Relaxed surfaces of ScRhSb (Pnma)

Miller indices refer to the conventional cell with roughly a = 6.8 Å, b = 4.5 Å, c = 7.7 Å. A slab's termination, or an adsorbate's site, needn't be the most stable one. Unless it was free, the lattice is the bulk crystal's, which may come from another functional.

A (201) slab (12 Rh, 12 Sb and 12 Sc atoms), relaxed in RPBE with the first 12 atoms held:
36
Lattice="4.4855 0 0 0 17.0278 0 0 0 24.0622" pbc="T T F"
Rh 3.364 13.503 10.582
Sb 1.121 12.211 11.014
Sc 1.121 15.54 11.093
Sc 1.121 6.413 11.361
Rh 1.121 9.611 11.413
Sb 1.121 1.47 11.991
Sb 3.364 8.418 12.071
Rh 3.364 0.276 12.649
Sc 3.364 3.474 12.701
Sc 3.364 11.376 12.97
Sb 3.364 14.705 13.048
Rh 1.121 13.412 13.48
Sb 1.121 2.255 7.502
Rh 3.364 3.484 8.028
Sc 1.121 5.503 8.254
Sc 1.121 13.778 8.556
Sb 3.364 15.504 8.583
Sb 1.121 8.625 8.696
Rh 1.121 16.868 8.814
Rh 3.364 7.306 9.416
Sc 3.364 1.366 9.708
Sc 3.364 10.368 9.765
Rh 1.121 3.367 10.053
Sb 3.364 4.838 10.214
Sb 1.121 5.049 13.848
Rh 3.364 6.52 14.009
Sc 1.121 16.548 14.297
Sc 1.121 8.522 14.354
Rh 1.121 2.582 14.646
Rh 3.364 10.047 15.248
Sb 3.364 1.263 15.367
Sb 1.121 11.411 15.479
Sc 3.364 13.137 15.506
Sc 3.364 4.384 15.808
Rh 1.121 6.404 16.034
Sb 3.364 7.633 16.561

A (201) slab (12 Rh, 12 Sb and 12 Sc atoms), relaxed in RPBE with the first 19 atoms held:
36
Lattice="4.4855 0 0 0 17.0278 0 0 0 24.0622" pbc="T T F"
Sb 1.121 2.255 6.252
Rh 3.364 3.484 6.778
Sc 1.121 5.503 7.004
Sc 1.121 13.778 7.306
Sb 3.364 15.504 7.333
Sb 1.121 8.625 7.446
Rh 1.121 16.868 7.564
Rh 3.364 7.306 8.166
Sc 3.364 1.366 8.458
Sc 3.364 10.368 8.515
Rh 1.121 3.367 8.803
Sb 3.364 4.838 8.964
Rh 3.364 13.503 9.332
Sb 1.121 12.211 9.764
Sc 1.121 15.54 9.843
Sc 1.121 6.413 10.111
Rh 1.121 9.611 10.163
Sb 1.121 1.47 10.741
Sb 3.364 8.418 10.821
Sc 3.364 3.296 11.496
Rh 3.364 0.34 11.575
Sb 3.364 14.736 11.733
Sc 3.364 11.349 11.788
Sb 1.121 4.998 12.571
Rh 1.121 13.566 12.577
Rh 3.364 6.459 12.71
Sc 1.121 8.552 13.101
Sc 1.121 16.505 13.114
Rh 1.121 2.554 13.427
Rh 3.364 10.086 14.04
Sb 3.364 1.246 14.258
Sc 3.364 13.21 14.295
Sb 1.121 11.422 14.37
Sc 3.364 4.364 14.551
Rh 1.121 6.397 14.73
Sb 3.364 7.618 15.244

A (201) slab with N added as an adsorbate (1 N, 24 Rh, 24 Sb and 24 Sc atoms), relaxed in RPBE with the first 38 atoms held:
73
Lattice="8.971 0 0 0 17.0278 0 0 0 24.0622" pbc="T T F"
Sb 1.121 2.255 6.252
Sb 5.607 2.255 6.252
Rh 3.364 3.484 6.778
Rh 7.85 3.484 6.778
Sc 1.121 5.503 7.004
Sc 5.607 5.503 7.004
Sc 1.121 13.778 7.306
Sc 5.607 13.778 7.306
Sb 3.364 15.504 7.333
Sb 7.85 15.504 7.333
Sb 1.121 8.625 7.446
Sb 5.607 8.625 7.446
Rh 1.121 16.868 7.564
Rh 5.607 16.868 7.564
Rh 3.364 7.306 8.166
Rh 7.85 7.306 8.166
Sc 3.364 1.366 8.458
Sc 7.85 1.366 8.458
Sc 3.364 10.368 8.515
Sc 7.85 10.368 8.515
Rh 1.121 3.367 8.803
Rh 5.607 3.367 8.803
Sb 3.364 4.838 8.964
Sb 7.85 4.838 8.964
Rh 3.364 13.503 9.332
Rh 7.85 13.503 9.332
Sb 1.121 12.211 9.764
Sb 5.607 12.211 9.764
Sc 1.121 15.54 9.843
Sc 5.607 15.54 9.843
Sc 1.121 6.413 10.111
Sc 5.607 6.413 10.111
Rh 1.121 9.611 10.163
Rh 5.607 9.611 10.163
Sb 1.121 1.47 10.741
Sb 5.607 1.47 10.741
Sb 3.364 8.418 10.821
Sb 7.85 8.418 10.821
Sc 3.355 3.298 11.495
Sc 7.859 3.298 11.495
Rh 3.37 0.345 11.588
Rh 7.844 0.345 11.588
Sb 3.415 14.737 11.708
Sb 7.798 14.737 11.708
Sc 3.457 11.377 11.855
Sc 7.757 11.377 11.855
Rh 1.121 13.4 12.276
Sb 1.121 5 12.586
Sb 5.607 5.002 12.555
Rh 3.353 6.463 12.69
Rh 7.86 6.463 12.69
Rh 5.607 13.791 12.758
Sc 1.121 8.439 13.026
Sc 5.607 8.697 13.116
Sc 5.607 16.509 13.168
Sc 1.121 16.393 13.295
Rh 1.121 2.561 13.425
Rh 5.607 2.566 13.424
Rh 3.514 10.165 14.127
Rh 7.699 10.165 14.127
Sb 1.121 11.224 14.113
Sb 3.363 1.32 14.245
Sb 7.851 1.32 14.245
N 1.121 14.571 14.316
Sc 2.859 13.469 14.402
Sc 8.355 13.469 14.402
Sb 5.607 11.77 14.494
Sc 3.397 4.427 14.57
Sc 7.817 4.427 14.57
Rh 1.121 6.425 14.738
Rh 5.607 6.429 14.693
Sb 3.375 7.655 15.225
Sb 7.839 7.655 15.225

A (201) slab (24 Rh, 24 Sb and 24 Sc atoms), relaxed in RPBE with the first 38 atoms held:
72
Lattice="8.971 0 0 0 17.0278 0 0 0 24.0622" pbc="T T F"
Sb 1.121 2.255 6.252
Sb 5.607 2.255 6.252
Rh 3.364 3.484 6.778
Rh 7.85 3.484 6.778
Sc 1.121 5.503 7.004
Sc 5.607 5.503 7.004
Sc 1.121 13.778 7.306
Sc 5.607 13.778 7.306
Sb 3.364 15.504 7.333
Sb 7.85 15.504 7.333
Sb 1.121 8.625 7.446
Sb 5.607 8.625 7.446
Rh 1.121 16.868 7.564
Rh 5.607 16.868 7.564
Rh 3.364 7.306 8.166
Rh 7.85 7.306 8.166
Sc 3.364 1.366 8.458
Sc 7.85 1.366 8.458
Sc 3.364 10.368 8.515
Sc 7.85 10.368 8.515
Rh 1.121 3.367 8.803
Rh 5.607 3.367 8.803
Sb 3.364 4.838 8.964
Sb 7.85 4.838 8.964
Rh 3.364 13.503 9.332
Rh 7.85 13.503 9.332
Sb 1.121 12.211 9.764
Sb 5.607 12.211 9.764
Sc 1.121 15.54 9.843
Sc 5.607 15.54 9.843
Sc 1.121 6.413 10.111
Sc 5.607 6.413 10.111
Rh 1.121 9.611 10.163
Rh 5.607 9.611 10.163
Sb 1.121 1.47 10.741
Sb 5.607 1.47 10.741
Sb 3.364 8.418 10.821
Sb 7.85 8.418 10.821
Sc 3.364 3.302 11.496
Sc 7.851 3.302 11.495
Rh 3.364 0.347 11.592
Rh 7.85 0.346 11.59
Sb 3.364 14.737 11.732
Sb 7.85 14.736 11.733
Sc 3.372 11.349 11.8
Sc 7.841 11.348 11.796
Sb 1.122 5.004 12.572
Sb 5.607 4.999 12.574
Rh 1.122 13.584 12.596
Rh 5.606 13.574 12.588
Rh 3.366 6.457 12.704
Rh 7.849 6.457 12.705
Sc 1.123 8.56 13.102
Sc 5.605 8.552 13.102
Sc 1.122 16.503 13.118
Sc 5.606 16.507 13.117
Rh 5.608 2.547 13.41
Rh 1.118 2.555 13.415
Rh 7.852 10.099 14.049
Rh 3.361 10.102 14.052
Sb 3.363 1.26 14.262
Sb 7.849 1.255 14.262
Sc 3.369 13.225 14.302
Sc 7.845 13.222 14.301
Sb 1.121 11.44 14.384
Sb 5.607 11.429 14.376
Sc 3.362 4.375 14.555
Sc 7.852 4.369 14.553
Rh 1.121 6.405 14.729
Rh 5.607 6.405 14.729
Sb 3.364 7.626 15.237
Sb 7.85 7.626 15.237

A (201) slab with O added as an adsorbate (1 O, 24 Rh, 24 Sb and 24 Sc atoms), relaxed in RPBE with the first 38 atoms held:
73
Lattice="8.971 0 0 0 17.0278 0 0 0 24.0622" pbc="T T F"
Sb 1.121 2.255 6.252
Sb 5.607 2.255 6.252
Rh 3.364 3.484 6.778
Rh 7.85 3.484 6.778
Sc 1.121 5.503 7.004
Sc 5.607 5.503 7.004
Sc 1.121 13.778 7.306
Sc 5.607 13.778 7.306
Sb 3.364 15.504 7.333
Sb 7.85 15.504 7.333
Sb 1.121 8.625 7.446
Sb 5.607 8.625 7.446
Rh 1.121 16.868 7.564
Rh 5.607 16.868 7.564
Rh 3.364 7.306 8.166
Rh 7.85 7.306 8.166
Sc 3.364 1.366 8.458
Sc 7.85 1.366 8.458
Sc 3.364 10.368 8.515
Sc 7.85 10.368 8.515
Rh 1.121 3.367 8.803
Rh 5.607 3.367 8.803
Sb 3.364 4.838 8.964
Sb 7.85 4.838 8.964
Rh 3.364 13.503 9.332
Rh 7.85 13.503 9.332
Sb 1.121 12.211 9.764
Sb 5.607 12.211 9.764
Sc 1.121 15.54 9.843
Sc 5.607 15.54 9.843
Sc 1.121 6.413 10.111
Sc 5.607 6.413 10.111
Rh 1.121 9.611 10.163
Rh 5.607 9.611 10.163
Sb 1.121 1.47 10.741
Sb 5.607 1.47 10.741
Sb 3.364 8.418 10.821
Sb 7.85 8.418 10.821
Sc 3.363 3.331 11.472
Sc 7.882 3.338 11.515
Rh 3.377 0.358 11.616
Rh 7.816 0.38 11.623
Sb 3.369 14.738 11.729
Sc 7.761 11.316 11.805
Sc 3.385 11.433 11.755
Sb 7.856 14.772 11.791
Rh 1.057 13.34 12.262
Sb 1.162 5.028 12.597
Sb 5.559 5.03 12.595
Rh 7.844 6.437 12.718
Rh 5.641 13.621 12.655
Rh 3.344 6.632 12.835
Sc 0.98 8.437 13.066
Sc 5.714 8.547 13.092
Sc 5.627 16.509 13.145
Rh 5.816 2.55 13.349
Rh 1.213 2.555 13.395
Sc 1.309 16.368 13.484
Rh 3.336 9.654 13.705
Sb 1.184 11.276 14.145
Sb 3.51 1.44 14.193
Rh 7.715 10.222 14.171
Sb 7.974 1.284 14.278
Sb 5.314 11.457 14.314
Sc 7.803 13.053 14.288
Sc 2.84 13.628 14.431
Sc 7.848 4.431 14.589
Sc 3.364 4.457 14.622
Rh 1.098 6.379 14.798
Rh 5.599 6.387 14.783
O 1.976 15.235 14.919
Sb 7.828 7.636 15.308
Sb 3.352 7.569 15.419

A (201) slab with O added as an adsorbate (1 O, 24 Rh, 24 Sb and 24 Sc atoms), relaxed in RPBE with the first 38 atoms held:
73
Lattice="8.971 0 0 0 17.0278 0 0 0 24.0622" pbc="T T F"
Sb 1.121 2.255 6.252
Sb 5.607 2.255 6.252
Rh 3.364 3.484 6.778
Rh 7.85 3.484 6.778
Sc 1.121 5.503 7.004
Sc 5.607 5.503 7.004
Sc 1.121 13.778 7.306
Sc 5.607 13.778 7.306
Sb 3.364 15.504 7.333
Sb 7.85 15.504 7.333
Sb 1.121 8.625 7.446
Sb 5.607 8.625 7.446
Rh 1.121 16.868 7.564
Rh 5.607 16.868 7.564
Rh 3.364 7.306 8.166
Rh 7.85 7.306 8.166
Sc 3.364 1.366 8.458
Sc 7.85 1.366 8.458
Sc 3.364 10.368 8.515
Sc 7.85 10.368 8.515
Rh 1.121 3.367 8.803
Rh 5.607 3.367 8.803
Sb 3.364 4.838 8.964
Sb 7.85 4.838 8.964
Rh 3.364 13.503 9.332
Rh 7.85 13.503 9.332
Sb 1.121 12.211 9.764
Sb 5.607 12.211 9.764
Sc 1.121 15.54 9.843
Sc 5.607 15.54 9.843
Sc 1.121 6.413 10.111
Sc 5.607 6.413 10.111
Rh 1.121 9.611 10.163
Rh 5.607 9.611 10.163
Sb 1.121 1.47 10.741
Sb 5.607 1.47 10.741
Sb 3.364 8.418 10.821
Sb 7.85 8.418 10.821
Sc 3.362 3.318 11.492
Sc 7.851 3.318 11.492
Rh 3.365 0.41 11.638
Rh 7.849 0.41 11.638
Sb 3.371 14.794 11.744
Sb 7.843 14.794 11.744
Sc 3.484 11.412 11.888
Sc 7.73 11.412 11.888
Rh 1.121 13.343 12.138
Sb 1.121 4.991 12.608
Sb 5.607 5.019 12.563
Rh 3.345 6.464 12.684
Rh 7.869 6.464 12.684
Rh 5.607 13.86 12.725
Sc 1.121 8.495 13.03
Sc 5.607 8.75 13.12
Sc 5.607 16.537 13.188
Rh 1.121 2.513 13.38
Rh 5.607 2.579 13.422
Sc 1.121 16.43 13.423
Sb 1.121 11.312 14.111
Rh 3.518 10.242 14.162
Rh 7.696 10.242 14.162
Sb 3.369 1.336 14.298
Sb 7.845 1.336 14.298
Sc 2.742 13.621 14.405
Sc 8.472 13.621 14.405
Sb 5.607 11.881 14.493
Sc 3.411 4.441 14.573
Sc 7.802 4.441 14.573
Rh 1.121 6.469 14.724
Rh 5.607 6.474 14.682
O 1.121 14.835 14.813
Sb 3.373 7.702 15.197
Sb 7.841 7.702 15.197

A (201) slab with O added as an adsorbate (1 O, 24 Rh, 24 Sb and 24 Sc atoms), relaxed in RPBE with the first 38 atoms held:
73
Lattice="8.971 0 0 0 17.0278 0 0 0 24.0622" pbc="T T F"
Sb 1.121 2.255 6.252
Sb 5.607 2.255 6.252
Rh 3.364 3.484 6.778
Rh 7.85 3.484 6.778
Sc 1.121 5.503 7.004
Sc 5.607 5.503 7.004
Sc 1.121 13.778 7.306
Sc 5.607 13.778 7.306
Sb 3.364 15.504 7.333
Sb 7.85 15.504 7.333
Sb 1.121 8.625 7.446
Sb 5.607 8.625 7.446
Rh 1.121 16.868 7.564
Rh 5.607 16.868 7.564
Rh 3.364 7.306 8.166
Rh 7.85 7.306 8.166
Sc 3.364 1.366 8.458
Sc 7.85 1.366 8.458
Sc 3.364 10.368 8.515
Sc 7.85 10.368 8.515
Rh 1.121 3.367 8.803
Rh 5.607 3.367 8.803
Sb 3.364 4.838 8.964
Sb 7.85 4.838 8.964
Rh 3.364 13.503 9.332
Rh 7.85 13.503 9.332
Sb 1.121 12.211 9.764
Sb 5.607 12.211 9.764
Sc 1.121 15.54 9.843
Sc 5.607 15.54 9.843
Sc 1.121 6.413 10.111
Sc 5.607 6.413 10.111
Rh 1.121 9.611 10.163
Rh 5.607 9.611 10.163
Sb 1.121 1.47 10.741
Sb 5.607 1.47 10.741
Sb 3.364 8.418 10.821
Sb 7.85 8.418 10.821
Sc 7.85 3.381 11.355
Sc 3.364 3.357 11.503
Sb 3.364 14.791 11.612
Sb 7.85 14.972 11.745
Rh 7.85 0.621 11.85
Sc 3.364 11.423 11.808
Sc 7.85 11.394 11.817
Rh 3.364 0.524 11.858
Rh 1.079 13.677 12.484
Rh 5.649 13.677 12.484
Sb 1.111 4.919 12.639
Sb 5.617 4.919 12.639
Rh 3.364 6.393 12.632
Rh 7.85 6.366 12.657
Sc 1.112 8.696 13.073
Sc 5.616 8.696 13.073
Rh 0.839 2.321 13.337
Rh 5.889 2.321 13.337
Sc 1.706 16.298 13.676
Sc 5.022 16.298 13.676
Rh 3.364 10.262 14.045
Rh 7.85 10.232 14.062
Sb 3.364 1.865 14.344
Sb 1.122 11.613 14.341
Sb 5.606 11.613 14.341
Sc 7.85 13.423 14.256
Sc 3.364 13.513 14.338
Sc 7.85 3.921 14.448
Sb 7.85 0.727 14.511
Rh 1.141 6.513 14.658
Rh 5.588 6.513 14.658
O 3.364 15.472 14.674
Sc 3.364 4.799 14.773
Sb 7.85 7.702 15.112
Sb 3.364 7.813 15.124
